Relaxed structures from a DFT study of SiHI adsorbed on Si-terminated TaSi2(10-12)

They can include metastable forms and reference structures, such as a clean host or a free molecule. Learned potentials proposed many of the starting structures, and made any amorphous part.

A slab (HISi61Ta27), relaxed in rev-vdW-DF2 with the first 45 atoms held:
90
Lattice="14.3049 0 0 -4.6427 10.6756 0 0 0 25" pbc="T T F"
Si 10.787 1.638 6
Si 6.519 2.264 6.038
Si -0.298 5.197 6
Si 9.74 5.822 6.038
Si 2.923 8.755 6
Si -1.344 9.381 6.038
Si 13.721 0.529 6.488
Si 2.636 4.087 6.488
Si 5.857 7.646 6.488
Ta 8.317 0.564 6.88
Si 4.068 1.101 6.86
Ta 11.538 4.123 6.88
Si 7.289 4.66 6.86
Ta 0.454 7.681 6.88
Si 10.509 8.218 6.86
Ta 0.257 3.004 7.31
Ta 3.478 6.563 7.31
Ta 6.698 10.121 7.31
Ta 1.67 0.107 7.74
Ta 4.891 3.665 7.74
Ta 8.112 7.224 7.74
Si 9.069 3.049 7.759
Si -2.015 6.607 7.759
Si 1.205 10.166 7.759
Si 12.182 1.921 8.132
Si 1.098 5.48 8.132
Si 4.319 9.038 8.132
Si 6.761 2.045 8.581
Si 2.493 2.671 8.62
Si 9.981 5.604 8.581
Si 5.714 6.229 8.62
Si -1.103 9.162 8.581
Si 8.935 9.788 8.62
Si 9.695 0.936 9.069
Si -1.389 4.494 9.069
Si 1.831 8.053 9.069
Si 0.042 1.508 9.442
Si 3.263 5.067 9.442
Si 6.483 8.625 9.442
Ta 4.291 0.971 9.461
Ta 7.512 4.53 9.461
Ta 10.733 8.088 9.461
Ta 10.536 3.411 9.891
Ta -0.548 6.97 9.891
Ta 2.672 10.528 9.891
Ta 11.949 0.516 10.297
Si 5.052 3.443 10.309
Ta 0.862 4.075 10.302
Si 8.267 7.001 10.309
Ta 4.087 7.629 10.305
Si -2.819 10.557 10.31
Si 8.176 2.336 10.689
Si 11.388 5.887 10.694
Si 0.306 9.435 10.734
Si 2.706 2.465 11.226
Si 12.778 3.074 11.167
Si 1.698 6.639 11.165
Si 9.139 9.577 11.239
Si 4.92 10.19 11.157
Si 5.926 6.019 11.255
Si 5.636 1.363 11.735
Si 8.86 4.925 11.717
Si -2.211 8.481 11.693
Ta 0.284 1.404 12.017
Ta 3.514 4.972 12.027
Ta 6.733 8.525 12.023
Si 10.412 1.919 12.197
Si -0.661 5.447 12.187
Si 2.542 9.032 12.182
Ta 3.292 0.25 12.446
Ta 6.541 3.791 12.393
Ta 9.762 7.357 12.391
Ta 7.944 0.932 12.813
Ta 11.126 4.447 12.828
Si 12.216 0.255 12.941
Si 1.143 3.781 12.948
Si 4.358 7.403 12.949
Ta 0.045 8.002 12.907
Si 4.115 2.712 13.232
Si -3.731 9.796 13.248
Si 7.351 6.23 13.252
Si -2.264 6.777 13.525
Si 12.745 2.621 13.572
Si 8.867 3.311 13.61
Si 1.695 6.163 13.556
Si 4.944 9.794 13.561
Si 1.17 10.476 13.677
Si -0.849 9.857 14.685
H -0.431 8.284 14.754
I -1.215 10.044 17.108

A slab (HISi61Ta27), relaxed in rev-vdW-DF2 with the first 45 atoms held:
90
Lattice="14.3049 0 0 -4.6427 10.6756 0 0 0 25" pbc="T T F"
Si 10.787 1.638 6
Si 6.519 2.264 6.038
Si -0.298 5.197 6
Si 9.74 5.822 6.038
Si 2.923 8.755 6
Si -1.344 9.381 6.038
Si 13.721 0.529 6.488
Si 2.636 4.087 6.488
Si 5.857 7.646 6.488
Ta 8.317 0.564 6.88
Si 4.068 1.101 6.86
Ta 11.538 4.123 6.88
Si 7.289 4.66 6.86
Ta 0.454 7.681 6.88
Si 10.509 8.218 6.86
Ta 0.257 3.004 7.31
Ta 3.478 6.563 7.31
Ta 6.698 10.121 7.31
Ta 1.67 0.107 7.74
Ta 4.891 3.665 7.74
Ta 8.112 7.224 7.74
Si 9.069 3.049 7.759
Si -2.015 6.607 7.759
Si 1.205 10.166 7.759
Si 12.182 1.921 8.132
Si 1.098 5.48 8.132
Si 4.319 9.038 8.132
Si 6.761 2.045 8.581
Si 2.493 2.671 8.62
Si 9.981 5.604 8.581
Si 5.714 6.229 8.62
Si -1.103 9.162 8.581
Si 8.935 9.788 8.62
Si 9.695 0.936 9.069
Si -1.389 4.494 9.069
Si 1.831 8.053 9.069
Si 0.042 1.508 9.442
Si 3.263 5.067 9.442
Si 6.483 8.625 9.442
Ta 4.291 0.971 9.461
Ta 7.512 4.53 9.461
Ta 10.733 8.088 9.461
Ta 10.536 3.411 9.891
Ta -0.548 6.97 9.891
Ta 2.672 10.528 9.891
Ta 11.946 0.527 10.304
Si 5.044 3.448 10.31
Ta 0.866 4.069 10.3
Si 8.257 6.999 10.305
Ta 4.083 7.637 10.305
Si -2.808 10.568 10.324
Si 8.174 2.333 10.694
Si 11.396 5.875 10.697
Si 0.314 9.443 10.727
Si 12.774 3.082 11.176
Si 1.698 6.629 11.159
Si 9.127 9.575 11.212
Si 4.914 10.195 11.161
Si 2.705 2.456 11.264
Si 5.919 6.021 11.256
Si -2.187 8.453 11.643
Si 5.652 1.369 11.688
Si 8.868 4.928 11.718
Ta 0.28 1.411 12.018
Ta 3.507 4.958 12.032
Ta 6.731 8.53 12.022
Si 10.396 1.93 12.206
Si -0.671 5.488 12.224
Si 2.535 9.046 12.212
Ta 6.545 3.795 12.385
Ta 9.748 7.371 12.37
Ta 3.309 0.214 12.475
Ta 7.922 0.92 12.83
Ta 11.132 4.475 12.846
Si 1.11 3.802 12.946
Si 4.352 7.404 12.94
Ta 0.086 8.035 12.91
Si 12.186 0.272 12.951
Si 4.158 2.675 13.245
Si 7.356 6.23 13.242
Si -3.728 9.837 13.218
Si 12.733 2.626 13.585
Si 8.864 3.32 13.624
Si 1.714 6.166 13.56
Si -2.33 6.865 13.606
Si 4.929 9.793 13.57
Si 1.042 10.548 13.638
Si -1.621 9.118 14.513
H 0.014 8.495 14.739
I -1.788 9.517 16.947

A slab (HISi61Ta27), relaxed in rev-vdW-DF2 with the first 45 atoms held:
90
Lattice="14.3049 0 0 -4.6427 10.6756 0 0 0 25" pbc="T T F"
Si 10.787 1.638 6
Si 6.519 2.264 6.038
Si -0.298 5.197 6
Si 9.74 5.822 6.038
Si 2.923 8.755 6
Si -1.344 9.381 6.038
Si 13.721 0.529 6.488
Si 2.636 4.087 6.488
Si 5.857 7.646 6.488
Ta 8.317 0.564 6.88
Si 4.068 1.101 6.86
Ta 11.538 4.123 6.88
Si 7.289 4.66 6.86
Ta 0.454 7.681 6.88
Si 10.509 8.218 6.86
Ta 0.257 3.004 7.31
Ta 3.478 6.563 7.31
Ta 6.698 10.121 7.31
Ta 1.67 0.107 7.74
Ta 4.891 3.665 7.74
Ta 8.112 7.224 7.74
Si 9.069 3.049 7.759
Si -2.015 6.607 7.759
Si 1.205 10.166 7.759
Si 12.182 1.921 8.132
Si 1.098 5.48 8.132
Si 4.319 9.038 8.132
Si 6.761 2.045 8.581
Si 2.493 2.671 8.62
Si 9.981 5.604 8.581
Si 5.714 6.229 8.62
Si -1.103 9.162 8.581
Si 8.935 9.788 8.62
Si 9.695 0.936 9.069
Si -1.389 4.494 9.069
Si 1.831 8.053 9.069
Si 0.042 1.508 9.442
Si 3.263 5.067 9.442
Si 6.483 8.625 9.442
Ta 4.291 0.971 9.461
Ta 7.512 4.53 9.461
Ta 10.733 8.088 9.461
Ta 10.536 3.411 9.891
Ta -0.548 6.97 9.891
Ta 2.672 10.528 9.891
Ta 11.958 0.509 10.295
Si 5.045 3.446 10.313
Ta 0.865 4.071 10.299
Si 8.267 7.005 10.324
Ta 4.085 7.633 10.303
Si -2.813 10.569 10.313
Si 8.178 2.325 10.695
Si 11.405 5.884 10.695
Si 0.311 9.438 10.699
Si 12.768 3.084 11.172
Si 5.919 6.011 11.242
Si 1.692 6.643 11.172
Si 4.907 10.202 11.169
Si 2.703 2.462 11.259
Si 9.154 9.562 11.314
Si 5.652 1.368 11.713
Si 8.864 4.915 11.713
Si -2.257 8.485 11.777
Ta 0.274 1.429 12.016
Ta 3.508 4.972 12.024
Ta 6.712 8.535 12.015
Si 10.393 1.918 12.195
Si -0.665 5.472 12.186
Si 2.543 9.041 12.208
Ta 3.34 0.233 12.388
Ta 6.548 3.79 12.39
Ta 9.764 7.304 12.45
Ta 7.913 0.921 12.839
Ta 11.134 4.464 12.834
Ta 0.038 8.032 12.848
Si 12.179 0.264 12.942
Si 1.133 3.824 12.943
Si 4.354 7.398 12.949
Si 4.147 2.669 13.248
Si 7.334 6.234 13.251
Si -3.677 9.953 13.315
Si 12.75 2.629 13.581
Si 8.875 3.311 13.622
Si 1.685 6.212 13.574
Si -2.179 6.803 13.621
Si 4.931 9.79 13.582
Si 1.014 10.433 13.611
Si 9.801 8.329 14.858
H -3.481 8.204 15.945
I 7.842 9.228 16.184

A slab (HISi61Ta27), relaxed in rev-vdW-DF2 with the first 45 atoms held:
90
Lattice="14.3049 0 0 -4.6427 10.6756 0 0 0 25" pbc="T T F"
Si 10.787 1.638 6
Si 6.519 2.264 6.038
Si -0.298 5.197 6
Si 9.74 5.822 6.038
Si 2.923 8.755 6
Si -1.344 9.381 6.038
Si 13.721 0.529 6.488
Si 2.636 4.087 6.488
Si 5.857 7.646 6.488
Ta 8.317 0.564 6.88
Si 4.068 1.101 6.86
Ta 11.538 4.123 6.88
Si 7.289 4.66 6.86
Ta 0.454 7.681 6.88
Si 10.509 8.218 6.86
Ta 0.257 3.004 7.31
Ta 3.478 6.563 7.31
Ta 6.698 10.121 7.31
Ta 1.67 0.107 7.74
Ta 4.891 3.665 7.74
Ta 8.112 7.224 7.74
Si 9.069 3.049 7.759
Si -2.015 6.607 7.759
Si 1.205 10.166 7.759
Si 12.182 1.921 8.132
Si 1.098 5.48 8.132
Si 4.319 9.038 8.132
Si 6.761 2.045 8.581
Si 2.493 2.671 8.62
Si 9.981 5.604 8.581
Si 5.714 6.229 8.62
Si -1.103 9.162 8.581
Si 8.935 9.788 8.62
Si 9.695 0.936 9.069
Si -1.389 4.494 9.069
Si 1.831 8.053 9.069
Si 0.042 1.508 9.442
Si 3.263 5.067 9.442
Si 6.483 8.625 9.442
Ta 4.291 0.971 9.461
Ta 7.512 4.53 9.461
Ta 10.733 8.088 9.461
Ta 10.536 3.411 9.891
Ta -0.548 6.97 9.891
Ta 2.672 10.528 9.891
Ta 11.938 0.522 10.301
Si 5.04 3.439 10.312
Ta 0.868 4.07 10.305
Si 8.257 6.992 10.307
Ta 4.083 7.629 10.298
Si -2.789 10.558 10.335
Si 8.171 2.327 10.695
Si 11.397 5.872 10.697
Si 0.303 9.459 10.708
Si 12.77 3.089 11.184
Si 1.694 6.627 11.157
Si 9.112 9.554 11.164
Si 4.915 10.197 11.165
Si 2.7 2.444 11.267
Si 5.92 6.018 11.264
Si 5.637 1.361 11.719
Si 8.864 4.916 11.717
Si -2.193 8.453 11.767
Ta 0.266 1.408 12.006
Ta 3.509 4.956 12.019
Ta 6.729 8.528 12.018
Si 10.395 1.913 12.203
Si -0.721 5.518 12.229
Si 2.544 9.032 12.185
Ta 6.54 3.79 12.387
Ta 9.739 7.356 12.384
Ta 3.305 0.233 12.485
Ta 7.911 0.907 12.833
Ta 11.123 4.453 12.829
Si 12.226 0.235 12.948
Si 4.347 7.384 12.934
Ta 0.118 8.035 12.855
Si 1.073 3.793 12.956
Si 4.157 2.696 13.238
Si 7.383 6.228 13.24
Si -3.887 9.824 13.179
Si 1.655 6.115 13.542
Si 12.693 2.579 13.584
Si 8.856 3.307 13.615
Si 4.913 9.767 13.567
Si 1.052 10.444 13.613
Si -2.387 6.804 13.719
Si -0.917 8.024 15.17
I -2.014 10.332 15.613
H -0.879 7.413 16.535

A slab (HISi61Ta27), relaxed in rev-vdW-DF2 with the first 45 atoms held:
90
Lattice="14.3049 0 0 -4.6427 10.6756 0 0 0 25" pbc="T T F"
Si 10.787 1.638 6
Si 6.519 2.264 6.038
Si -0.298 5.197 6
Si 9.74 5.822 6.038
Si 2.923 8.755 6
Si -1.344 9.381 6.038
Si 13.721 0.529 6.488
Si 2.636 4.087 6.488
Si 5.857 7.646 6.488
Ta 8.317 0.564 6.88
Si 4.068 1.101 6.86
Ta 11.538 4.123 6.88
Si 7.289 4.66 6.86
Ta 0.454 7.681 6.88
Si 10.509 8.218 6.86
Ta 0.257 3.004 7.31
Ta 3.478 6.563 7.31
Ta 6.698 10.121 7.31
Ta 1.67 0.107 7.74
Ta 4.891 3.665 7.74
Ta 8.112 7.224 7.74
Si 9.069 3.049 7.759
Si -2.015 6.607 7.759
Si 1.205 10.166 7.759
Si 12.182 1.921 8.132
Si 1.098 5.48 8.132
Si 4.319 9.038 8.132
Si 6.761 2.045 8.581
Si 2.493 2.671 8.62
Si 9.981 5.604 8.581
Si 5.714 6.229 8.62
Si -1.103 9.162 8.581
Si 8.935 9.788 8.62
Si 9.695 0.936 9.069
Si -1.389 4.494 9.069
Si 1.831 8.053 9.069
Si 0.042 1.508 9.442
Si 3.263 5.067 9.442
Si 6.483 8.625 9.442
Ta 4.291 0.971 9.461
Ta 7.512 4.53 9.461
Ta 10.733 8.088 9.461
Ta 10.536 3.411 9.891
Ta -0.548 6.97 9.891
Ta 2.672 10.528 9.891
Ta 11.958 0.51 10.328
Si 5.042 3.441 10.31
Ta 0.864 4.067 10.299
Si 8.264 7.003 10.325
Ta 4.072 7.625 10.29
Si -2.804 10.568 10.313
Si 8.18 2.325 10.697
Si 11.4 5.882 10.699
Si 0.311 9.442 10.699
Si 12.76 3.087 11.182
Si 5.915 6.006 11.213
Si 1.689 6.631 11.165
Si 9.21 9.583 11.185
Si 4.919 10.192 11.172
Si 2.708 2.459 11.267
Si 5.647 1.356 11.712
Si 8.859 4.919 11.735
Si -2.234 8.456 11.753
Ta 0.284 1.442 12.003
Ta 3.506 4.966 12.023
Ta 6.75 8.52 12.074
Si 10.378 1.926 12.198
Si -0.677 5.482 12.197
Si 2.539 9.037 12.195
Ta 3.327 0.224 12.403
Ta 6.532 3.776 12.382
Ta 9.738 7.338 12.441
Ta 7.912 0.902 12.837
Ta 11.136 4.461 12.836
Ta 0.042 8.028 12.839
Si 1.117 3.839 12.941
Si 4.361 7.382 12.927
Si 12.217 0.365 12.967
Si 4.156 2.659 13.253
Si 7.234 6.178 13.258
Si -3.723 9.907 13.258
Si 12.784 2.674 13.612
Si 8.869 3.291 13.62
Si 1.683 6.208 13.568
Si -2.194 6.826 13.63
Si 4.909 9.767 13.591
Si 1.009 10.421 13.611
Si 8.507 8.911 14.069
H 9.265 7.324 14.278
I 7.879 9.006 16.459
